Relaxed structures: W(110) on HfO2(001) (tetragonal zirconia structure)

The metal film is strained to fit the substrate, and the learned potential PET-MAD placed it. DFT then relaxed the substrate's upper half and the film's two nearest planes, with the rest of the film rigid.

The substrate's slab alone (20 Hf and 40 O atoms), relaxed in r2SCAN+rVV10:
60
Lattice="3.5686 7.1372 0 -7.1372 3.5686 0 0 0 29.2432" pbc="T T F"
O -5.413 3.571 5.5
O -1.844 3.571 5.5
O 1.724 3.571 5.5
O -1.844 7.14 5.5
O 1.724 7.14 5.5
Hf -3.631 3.571 6.44
Hf -0.062 3.571 6.44
Hf -3.631 7.139 6.44
Hf -0.063 7.139 6.44
Hf 3.506 7.139 6.44
O -0.059 1.786 7.374
O -3.628 5.355 7.374
O -0.059 5.355 7.374
O -3.628 8.924 7.374
O -0.059 8.924 7.374
O -5.396 3.57 8.092
O -1.828 3.57 8.092
O 1.741 3.57 8.092
O -1.828 7.139 8.092
O 1.741 7.139 8.092
Hf -1.78 1.786 9.068
Hf -5.349 5.355 9.068
Hf -1.78 5.355 9.068
Hf 1.788 5.355 9.068
Hf -1.78 8.923 9.068
O -3.569 1.784 10.091
O 0 1.784 10.091
O -3.569 5.353 10.091
O 0 5.353 10.091
O -3.569 8.921 10.091
O -5.345 3.567 10.714
O -1.777 3.565 10.715
O -5.345 7.134 10.717
O -1.775 7.135 10.718
O 1.793 7.135 10.715
Hf -3.568 3.559 11.701
Hf 0 3.56 11.702
Hf -3.567 7.128 11.702
Hf 0.004 7.128 11.703
Hf -3.566 10.698 11.702
O -3.484 1.775 12.665
O 0.088 1.777 12.665
O -3.48 5.345 12.662
O 0.084 5.345 12.664
O -3.481 8.913 12.662
O -5.252 3.557 13.406
O -1.68 3.558 13.411
O -5.248 7.128 13.416
O -1.685 7.127 13.42
O 1.883 7.127 13.409
Hf -1.708 1.774 14.337
Hf -5.28 5.34 14.334
Hf -1.709 5.34 14.34
Hf 1.862 5.341 14.337
Hf -1.706 8.913 14.336
O -3.48 1.771 15.274
O 0.08 1.766 15.272
O -3.493 5.333 15.271
O 0.082 5.333 15.274
O -3.482 8.906 15.268

The substrate's slab alone (20 Hf and 40 O atoms), relaxed in r2SCAN+rVV10:
60
Lattice="3.5686 7.1372 0 -7.1372 3.5686 0 0 0 29.2432" pbc="T T F"
O -5.413 3.571 5.5
O -1.844 3.571 5.5
O 1.724 3.571 5.5
O -1.844 7.14 5.5
O 1.724 7.14 5.5
Hf -3.631 3.571 6.44
Hf -0.062 3.571 6.44
Hf -3.631 7.139 6.44
Hf -0.063 7.139 6.44
Hf 3.506 7.139 6.44
O -0.059 1.786 7.374
O -3.628 5.355 7.374
O -0.059 5.355 7.374
O -3.628 8.924 7.374
O -0.059 8.924 7.374
O -5.396 3.57 8.092
O -1.828 3.57 8.092
O 1.741 3.57 8.092
O -1.828 7.139 8.092
O 1.741 7.139 8.092
Hf -1.78 1.786 9.068
Hf -5.349 5.355 9.068
Hf -1.78 5.355 9.068
Hf 1.788 5.355 9.068
Hf -1.78 8.923 9.068
O -3.569 1.784 10.091
O 0 1.784 10.091
O -3.569 5.353 10.091
O 0 5.353 10.091
O -3.569 8.921 10.091
O -5.353 3.568 10.707
O -1.785 3.568 10.707
O 1.784 3.568 10.707
O -1.785 7.136 10.707
O 1.784 7.136 10.707
Hf -3.566 3.564 11.695
Hf 0.002 3.564 11.695
Hf -3.566 7.133 11.695
Hf 0.002 7.133 11.695
Hf -3.566 10.701 11.695
O -0.025 1.78 12.659
O -3.594 5.348 12.659
O -0.025 5.348 12.659
O -3.594 8.917 12.659
O -0.025 8.917 12.659
O -5.393 3.564 13.403
O -1.825 3.564 13.403
O 1.744 3.564 13.403
O -1.825 7.132 13.403
O 1.744 7.132 13.403
Hf -1.835 1.779 14.329
Hf -5.404 5.348 14.329
Hf -1.836 5.348 14.329
Hf 1.733 5.348 14.329
Hf -1.836 8.917 14.329
O -0.048 1.779 15.264
O -3.617 5.348 15.264
O -0.048 5.348 15.264
O -3.617 8.917 15.264
O -0.048 8.917 15.264

The strained film alone (36 W atoms), relaxed in r2SCAN+rVV10:
36
Lattice="3.5686 7.1372 0 -7.1372 3.5686 0 0 0 29.2432" pbc="T T F"
W -0.954 2.333 17.515
W -3.333 3.523 17.515
W 1.821 3.92 17.515
W -5.712 4.713 17.515
W -0.558 5.109 17.515
W -2.937 6.299 17.515
W 2.218 6.695 17.515
W -0.161 7.885 17.515
W -2.54 9.074 17.515
W 0.032 0.352 19.673
W -2.348 1.542 19.673
W -4.727 2.731 19.673
W 0.428 3.128 19.673
W -1.951 4.317 19.673
W -4.33 5.507 19.673
W 0.825 5.903 19.673
W -1.555 7.093 19.673
W -3.934 8.282 19.673
W -0.963 2.334 21.907
W -3.342 3.524 21.907
W 1.812 3.92 21.907
W -5.721 4.713 21.907
W -0.567 5.109 21.907
W -2.946 6.299 21.907
W 2.209 6.696 21.907
W -0.17 7.885 21.907
W -2.549 9.075 21.907
W 0.028 0.351 24.142
W -2.351 1.541 24.142
W -4.73 2.731 24.142
W 0.425 3.127 24.142
W -1.954 4.316 24.142
W -4.333 5.506 24.142
W 0.821 5.903 24.142
W -1.558 7.092 24.142
W -3.937 8.282 24.142
